Relaxed structures from a DFT study of these cases:
- SiH3(NSi2H6) adsorbed on amorphous SiO2 with 4.1 OH per nm²
- the reaction O-H* + SiH3(NSi2H6) → O-SiH3* + disilazane on amorphous SiO2 with 4.1 OH per nm²
- the reaction O-H* + SiH3(NSi2H6) → O-SiH2(NSi2H6)* + H2 on amorphous SiO2 with 4.1 OH per nm²

They can include metastable forms and reference structures, such as a clean host or a free molecule. Learned potentials proposed many of the starting structures, and made any amorphous part.

A slab (H14O60Si30), relaxed in r2SCAN+rVV10 with the first 34 atoms held:
104
Lattice="12.0481 0 0 -0.1842 12.0409 0 0 0 30" pbc="T T F"
H 6.495 8.504 6
H 1.397 2.37 6.221
H 5.891 4.253 6.189
H 11.44 11.547 6.236
O 0.269 11.59 6.618
O 0.771 2.226 6.933
O 8.161 3.645 7.092
H 10.634 4.226 7.212
Si 6.606 3.958 7.436
Si 6.571 8.685 7.449
Si 0.771 0.764 7.654
O 7.192 10.182 7.744
H 2.94 4.14 7.884
Si 9.444 3.98 8.027
O 5.941 2.668 8.148
O 7.549 7.546 8.092
O 5.076 8.57 8.086
O 2.237 0.405 8.21
O 6.488 5.182 8.481
O 9.145 0.083 8.704
O 11.695 0.874 8.784
O 9.067 5.368 8.81
O 3.884 10.753 8.875
O 9.703 2.679 8.951
Si 7.654 6.183 8.968
Si 7.948 10.878 9.001
Si 3.326 0.06 9.347
Si 10.2 1.178 9.301
Si 4.285 9.267 9.312
O 8.806 9.659 9.647
O 2.968 8.441 9.835
O 6.863 11.426 10.101
O 5.329 9.28 10.562
O 2.308 11.819 10.685
Si 3.016 4.297 9.329
O 3.014 5.892 9.456
O 4.472 1.164 9.661
Si 5.363 2.516 9.668
O 4.387 3.75 9.988
O 1.812 3.587 10.153
O 7.313 6.424 10.53
Si 2.849 7.019 10.572
O 6.523 2.617 10.817
O 10.336 1.091 10.903
Si 9.2 9.467 11.214
O 1.408 6.781 11.276
O 11.731 3.271 11.534
O 10.683 9.994 11.502
O 4.137 7.026 11.573
Si 1.3 3.311 11.668
O 8.997 7.957 11.713
Si 7.105 11.482 11.703
O 9.039 3.179 11.762
Si 10.453 2.367 11.905
Si 4.96 8.398 11.911
Si 7.611 2.437 12.005
Si 7.653 7.077 11.963
Si 2.005 0.279 12.142
O 7.942 0.858 12.076
O 8.184 10.362 12.103
O 1.947 1.913 12.218
O 0.325 11.789 12.37
O 6.407 7.995 12.495
O 1.69 4.571 12.64
Si 1.17 6.121 12.748
O 5.857 11.291 12.713
Si 11.425 10.573 12.815
O 3.967 9.252 12.852
O 7.935 6.019 13.14
O 11.708 6.153 13.338
O 2.757 11.614 13.268
O 10.712 1.84 13.399
O 0.231 9.324 13.369
O 7.154 2.776 13.533
O 1.964 7.177 13.709
O 10.351 11.23 13.871
Si 3.356 10.265 13.958
Si 1.16 8.443 14.375
H 7.999 10.311 14.437
Si 5.953 11.23 14.359
Si 10.344 0.698 14.477
Si 8.265 6.377 14.708
O 9.698 7.149 14.734
Si 7.401 1.825 14.837
O 7.131 10.224 14.849
O 6.262 0.693 14.918
O 8.806 1.017 14.894
Si 11.2 6.567 14.857
O 2.278 9.488 14.888
O 4.566 10.674 14.937
H 7.001 8.196 15.179
O 7.11 7.26 15.395
O 0.14 7.748 15.421
O 8.526 5.021 15.549
O 11.334 0.77 15.749
H 7.854 4.347 15.739
O 11.266 5.291 15.844
H 10.386 4.914 16.002
O 7.225 2.773 16.139
H 11.5 1.62 16.16
H 5.115 2.573 17.583
Si 6.59 2.508 17.654
H 7.028 1.179 18.135
H 7.121 3.581 18.518

A slab (H12O60Si29), relaxed in r2SCAN+rVV10 with the first 34 atoms held:
101
Lattice="12.0481 0 0 -0.1842 12.0409 0 0 0 30" pbc="T T F"
H 6.495 8.504 6
H 1.397 2.37 6.221
H 5.891 4.253 6.189
H 11.44 11.547 6.236
O 0.269 11.59 6.618
O 0.771 2.226 6.933
O 8.161 3.645 7.092
H 10.634 4.226 7.212
Si 6.606 3.958 7.436
Si 6.571 8.685 7.449
Si 0.771 0.764 7.654
O 7.192 10.182 7.744
H 2.94 4.14 7.884
Si 9.444 3.98 8.027
O 5.941 2.668 8.148
O 7.549 7.546 8.092
O 5.076 8.57 8.086
O 2.237 0.405 8.21
O 6.488 5.182 8.481
O 9.145 0.083 8.704
O 11.695 0.874 8.784
O 9.067 5.368 8.81
O 3.884 10.753 8.875
O 9.703 2.679 8.951
Si 7.654 6.183 8.968
Si 7.948 10.878 9
Si 3.326 0.06 9.346
Si 10.2 1.178 9.301
Si 4.285 9.267 9.312
O 8.806 9.659 9.647
O 2.968 8.441 9.835
O 6.863 11.426 10.101
O 5.329 9.28 10.562
O 2.308 11.819 10.685
Si 3.017 4.295 9.329
O 3.017 5.892 9.454
O 4.471 1.165 9.66
Si 5.367 2.515 9.67
O 4.386 3.747 9.988
O 1.809 3.597 10.157
O 7.322 6.419 10.536
Si 2.855 7.018 10.568
O 6.529 2.624 10.811
O 10.351 1.095 10.902
Si 9.196 9.472 11.215
O 1.41 6.78 11.273
O 11.73 3.277 11.548
O 10.682 9.995 11.502
O 4.136 7.026 11.574
Si 1.298 3.309 11.669
O 9.001 7.959 11.715
Si 7.107 11.49 11.705
O 9.043 3.181 11.774
Si 10.452 2.364 11.912
Si 4.961 8.4 11.91
O 7.964 0.862 12.036
Si 7.61 2.435 12.011
Si 7.655 7.083 11.966
Si 2.011 0.279 12.142
O 8.18 10.362 12.103
O 1.948 1.913 12.217
O 0.334 11.781 12.373
O 6.407 7.998 12.49
O 1.688 4.568 12.651
Si 1.179 6.119 12.74
O 5.863 11.32 12.725
O 3.963 9.253 12.846
Si 11.427 10.572 12.813
O 7.939 6.051 13.17
O 11.713 6.141 13.343
O 2.765 11.62 13.268
O 10.725 1.83 13.404
O 0.228 9.31 13.363
O 7.137 2.759 13.524
O 1.965 7.17 13.712
O 10.37 11.221 13.885
Si 3.37 10.274 13.955
Si 1.173 8.45 14.366
Si 5.952 11.277 14.377
Si 10.305 0.7 14.471
H 8.019 10.427 14.511
Si 8.235 6.46 14.73
O 8.746 0.928 14.811
Si 11.196 6.602 14.833
O 9.704 7.18 14.758
O 6.226 0.729 14.946
Si 7.386 1.849 14.875
O 2.282 9.495 14.882
O 7.134 10.264 14.859
O 4.574 10.671 14.936
H 7.028 8.341 15.128
O 7.111 7.405 15.367
O 0.152 7.751 15.421
O 8.341 5.109 15.631
O 11.259 0.957 15.754
O 11.112 5.312 15.829
H 11.851 4.707 15.921
H 9.246 4.924 15.93
H 7.535 3.696 16.071
O 7.318 2.75 16.187
H 11.12 0.444 16.551

A slab (H19NO60Si32), relaxed in r2SCAN+rVV10 with the first 34 atoms held:
112
Lattice="12.0481 0 0 -0.1842 12.0409 0 0 0 30" pbc="T T F"
H 6.495 8.504 6
H 1.397 2.37 6.221
H 5.891 4.253 6.189
H 11.44 11.547 6.236
O 0.269 11.59 6.618
O 0.771 2.226 6.933
O 8.161 3.645 7.092
H 10.634 4.226 7.212
Si 6.606 3.958 7.436
Si 6.571 8.685 7.449
Si 0.771 0.764 7.654
O 7.192 10.182 7.744
H 2.94 4.14 7.884
Si 9.444 3.98 8.027
O 5.941 2.668 8.148
O 7.549 7.546 8.092
O 5.076 8.57 8.086
O 2.237 0.405 8.21
O 6.488 5.182 8.481
O 9.145 0.083 8.704
O 11.695 0.874 8.784
O 9.067 5.368 8.81
O 3.884 10.753 8.875
O 9.703 2.679 8.951
Si 7.654 6.183 8.968
Si 7.948 10.878 9
Si 3.326 0.06 9.346
Si 10.2 1.178 9.301
Si 4.285 9.267 9.312
O 8.806 9.659 9.647
O 2.968 8.441 9.835
O 6.863 11.426 10.101
O 5.329 9.28 10.562
O 2.308 11.819 10.685
Si 3.012 4.296 9.33
O 3.007 5.892 9.459
O 4.472 1.165 9.661
Si 5.363 2.517 9.669
O 4.385 3.751 9.987
O 1.809 3.585 10.155
O 7.313 6.425 10.531
Si 2.848 7.02 10.575
O 6.523 2.625 10.818
O 10.333 1.087 10.903
Si 9.204 9.468 11.212
O 1.409 6.785 11.284
O 11.73 3.263 11.543
O 10.692 9.985 11.49
O 4.139 7.025 11.571
Si 1.299 3.309 11.672
O 8.997 7.958 11.712
Si 7.106 11.481 11.702
O 9.042 3.173 11.777
Si 10.454 2.355 11.915
Si 4.959 8.399 11.91
Si 7.608 2.439 12.01
Si 7.651 7.081 11.962
Si 2.009 0.279 12.143
O 7.934 0.86 12.075
O 8.193 10.368 12.102
O 1.951 1.912 12.221
O 0.33 11.785 12.367
O 6.407 8 12.493
O 1.688 4.57 12.642
O 5.859 11.281 12.712
Si 1.171 6.12 12.754
O 3.963 9.251 12.849
Si 11.437 10.561 12.802
O 7.932 6.027 13.144
O 11.709 6.157 13.344
O 0.251 9.312 13.348
O 2.762 11.615 13.269
O 10.72 1.817 13.405
O 7.15 2.777 13.539
O 1.969 7.167 13.721
O 10.363 11.204 13.863
Si 3.358 10.265 13.958
Si 1.168 8.442 14.373
H 8.004 10.32 14.437
Si 5.954 11.229 14.359
Si 10.341 0.668 14.473
Si 8.26 6.402 14.709
O 9.697 7.166 14.732
Si 7.404 1.811 14.832
O 6.253 0.694 14.912
O 8.794 0.976 14.86
Si 11.197 6.583 14.858
O 2.28 9.49 14.89
O 7.136 10.227 14.85
O 4.57 10.666 14.937
H 7.01 8.235 15.169
O 7.111 7.298 15.387
O 0.138 7.763 15.42
O 8.506 5.049 15.561
H 7.833 4.364 15.697
O 11.296 0.724 15.77
O 11.262 5.316 15.857
H 10.386 4.926 16.002
O 7.284 2.751 16.146
H 11.376 1.547 16.263
H 8.416 11.468 17.435
H 11.219 2.847 17.576
Si 7.293 2.453 17.78
H 6.317 1.375 18.054
N 8.834 1.921 18.316
H 6.928 3.741 18.399
H 9.611 4.41 18.441
Si 9.112 0.213 18.582
Si 10.138 3.034 18.585
H 10.574 0.027 18.731
H 8.247 11.799 19.818
H 10.744 2.834 19.921

A slab (H21NO60Si32), relaxed in r2SCAN+rVV10 with the first 34 atoms held:
114
Lattice="12.0481 0 0 -0.1842 12.0409 0 0 0 30" pbc="T T F"
H 6.495 8.504 6
H 1.397 2.37 6.221
H 5.891 4.253 6.189
H 11.44 11.547 6.236
O 0.269 11.59 6.618
O 0.771 2.226 6.933
O 8.161 3.645 7.092
H 10.634 4.226 7.212
Si 6.606 3.958 7.436
Si 6.571 8.685 7.449
Si 0.771 0.764 7.654
O 7.192 10.182 7.744
H 2.94 4.14 7.884
Si 9.444 3.98 8.027
O 5.941 2.668 8.148
O 7.549 7.546 8.092
O 5.076 8.57 8.086
O 2.237 0.405 8.21
O 6.488 5.182 8.481
O 9.145 0.083 8.704
O 11.695 0.874 8.784
O 9.067 5.368 8.81
O 3.884 10.753 8.875
O 9.703 2.679 8.951
Si 7.654 6.183 8.968
Si 7.948 10.878 9
Si 3.326 0.06 9.346
Si 10.2 1.178 9.301
Si 4.285 9.267 9.312
O 8.806 9.659 9.647
O 2.968 8.441 9.835
O 6.863 11.426 10.101
O 5.329 9.28 10.562
O 2.308 11.819 10.685
Si 3.019 4.301 9.328
O 3.023 5.896 9.453
O 4.472 1.163 9.66
Si 5.363 2.515 9.668
O 4.386 3.748 9.99
O 1.808 3.603 10.15
O 7.31 6.425 10.53
Si 2.853 7.019 10.572
O 6.524 2.612 10.815
O 10.339 1.096 10.903
Si 9.195 9.466 11.215
O 1.414 6.777 11.279
O 11.727 3.284 11.528
O 10.675 9.997 11.506
O 4.138 7.03 11.575
Si 1.295 3.318 11.662
O 8.994 7.955 11.714
Si 7.103 11.484 11.703
O 9.037 3.179 11.764
Si 10.454 2.373 11.904
Si 4.96 8.401 11.913
Si 7.61 2.435 12.007
Si 7.649 7.074 11.963
Si 2.001 0.282 12.138
O 7.948 0.856 12.075
O 8.175 10.357 12.105
O 1.94 1.915 12.198
O 0.323 11.791 12.369
O 6.406 7.995 12.497
O 1.693 4.569 12.646
O 5.853 11.301 12.712
Si 1.174 6.122 12.752
Si 11.418 10.581 12.817
O 3.967 9.258 12.854
O 7.93 6.013 13.138
O 11.71 6.159 13.333
O 2.755 11.627 13.271
O 10.727 1.848 13.396
O 0.226 9.331 13.37
O 7.147 2.772 13.53
O 1.963 7.183 13.715
O 10.344 11.242 13.869
Si 3.355 10.273 13.959
H 3.947 2.994 14.12
H 4.673 5.75 14.118
Si 1.155 8.452 14.376
H 7.986 10.303 14.386
Si 5.952 11.239 14.358
Si 10.351 0.713 14.48
Si 8.261 6.372 14.706
O 9.691 7.15 14.727
Si 7.402 1.832 14.846
Si 11.195 6.573 14.848
O 7.135 10.232 14.837
O 6.266 0.699 14.921
O 8.819 1.054 14.899
O 2.275 9.495 14.887
O 4.564 10.684 14.937
H 1.723 2.567 15.044
H 7.032 8.223 15.167
Si 3.1 3.033 15.339
O 7.102 7.278 15.368
O 0.13 7.756 15.416
O 8.524 5.027 15.557
Si 4.457 5.681 15.581
O 11.348 0.769 15.746
H 7.859 4.361 15.808
O 11.267 5.291 15.829
N 3.099 4.651 15.952
H 10.388 4.914 15.997
H 11.535 1.616 16.157
O 7.255 2.782 16.163
H 5.674 5.101 16.213
H 4.191 7.016 16.165
H 3.695 2.083 16.327
H 6.408 2.762 16.617
Si 2.219 4.974 17.421
H 1.547 6.288 17.364
H 1.242 3.874 17.614
H 3.145 4.976 18.588
